Relaxed surfaces of Li2ZnPbS4 (I-4)

Miller indices refer to the conventional cell with roughly a = 5.7 Å, c = 10.8 Å. A slab's termination, or an adsorbate's site, needn't be the most stable one. Unless it was free, the lattice is the bulk crystal's, which may come from another functional.

A (102) slab (12 Li, 6 Pb, 24 S and 6 Zn atoms), relaxed in r2SCAN+rVV10 with the first 16 atoms held:
48
Lattice="5.6198 0 0 0 15.6896 0 0 0 24.3998" pbc="T T F"
S 4.224 5.671 11.131
Li 0 3.715 11.242
Li 0 7.638 11.242
Zn 0 11.56 11.242
S 4.205 13.411 11.233
Pb 0 15.483 11.242
S 4.142 1.819 11.295
S 4.288 9.65 11.308
S 1.414 11.503 13.092
Zn 2.81 1.702 13.202
S 1.395 3.553 13.193
Pb 2.81 5.625 13.202
Li 2.81 9.547 13.202
Li 2.81 13.47 13.202
S 1.332 7.651 13.255
S 1.478 15.482 13.269
S 4.09 9.726 7.112
S 4.015 13.772 7.082
S 4.265 1.629 7.18
S 4.068 5.845 7.304
Li 5.292 11.806 7.428
Li 5.443 7.848 7.498
Pb 5.264 3.763 7.811
Zn 5.324 15.314 7.778
Li 2.887 13.511 9.127
Li 2.823 1.737 9.213
Pb 2.862 9.73 9.217
S 1.452 15.504 9.196
Zn 2.805 5.876 9.297
S 1.388 7.649 9.271
S 1.299 11.696 9.319
S 1.575 3.83 9.364
S 4.292 1.659 15.038
Pb 5.583 11.326 15.144
Li 0.045 3.728 15.219
S 4.322 5.649 15.182
S 4.168 9.303 15.184
S 4.204 13.475 15.165
Li 0.012 15.35 15.221
Zn 0.154 7.511 15.3
Zn 2.48 13.362 16.576
Pb 2.443 1.75 16.716
Li 2.773 5.782 16.98
Li 2.495 9.245 17.003
S 1.401 11.492 17.195
S 1.379 3.825 17.302
S 1.131 7.353 17.282
S 1.402 15.246 17.266

A (102) slab (18 Li, 9 Pb, 36 S and 9 Zn atoms), relaxed in r2SCAN+rVV10 with the first 24 atoms held:
72
Lattice="5.6198 0 0 0 15.6896 0 0 0 30.2813" pbc="T T F"
S 1.414 11.503 13.092
Zn 2.81 1.702 13.202
S 1.395 3.553 13.193
Pb 2.81 5.625 13.202
Li 2.81 9.547 13.202
Li 2.81 13.47 13.202
S 1.332 7.651 13.255
S 1.478 15.482 13.269
S 4.224 1.645 15.052
Li 0 3.612 15.163
S 4.288 5.624 15.229
Zn 0 7.534 15.163
S 4.205 9.385 15.154
Pb 0 11.457 15.163
S 4.142 13.483 15.216
Li 0 15.379 15.163
S 1.414 7.477 17.013
Pb 2.81 1.599 17.123
Li 2.81 5.521 17.123
Li 2.81 9.444 17.123
Zn 2.81 13.366 17.123
S 1.395 15.217 17.115
S 1.332 3.625 17.176
S 1.478 11.456 17.19
S 4.076 9.684 7.09
S 3.987 13.734 7.065
S 4.228 1.586 7.181
S 4.048 5.799 7.312
Li 5.266 11.778 7.399
Li 5.418 7.802 7.5
Pb 5.225 3.707 7.846
Zn 5.289 15.271 7.787
Li 2.853 13.496 9.106
Li 2.783 1.69 9.217
Pb 2.836 9.71 9.183
S 1.407 15.468 9.208
Zn 2.762 5.843 9.283
S 1.361 7.629 9.278
S 1.271 11.671 9.293
S 1.549 3.798 9.382
S 4.213 5.652 11.106
Li 5.596 7.674 11.244
Zn 5.618 11.529 11.227
S 4.17 13.382 11.219
S 4.131 1.802 11.263
Li 0.006 3.696 11.302
S 4.236 9.658 11.294
Pb 5.596 15.428 11.274
Zn 0.005 3.535 19.043
S 4.186 13.313 18.999
Li 5.59 15.276 19.038
S 4.21 5.364 19.103
Pb 0.002 7.478 19.102
S 4.093 9.458 19.144
Li 5.59 11.332 19.075
S 4.281 1.623 19.18
S 1.471 3.487 20.912
Pb 2.726 13.157 21.049
S 1.356 15.307 21.019
Li 2.792 1.487 21.115
Li 2.836 5.562 21.102
S 1.483 7.483 21.105
S 1.323 11.128 21.067
Zn 2.939 9.342 21.215
Zn 5.258 15.21 22.441
Pb 5.233 3.585 22.565
Li 5.522 7.608 22.882
Li 5.283 11.105 22.895
S 4.193 1.399 23.148
S 4.182 13.344 23.081
S 4.152 5.627 23.2
S 3.932 9.226 23.186
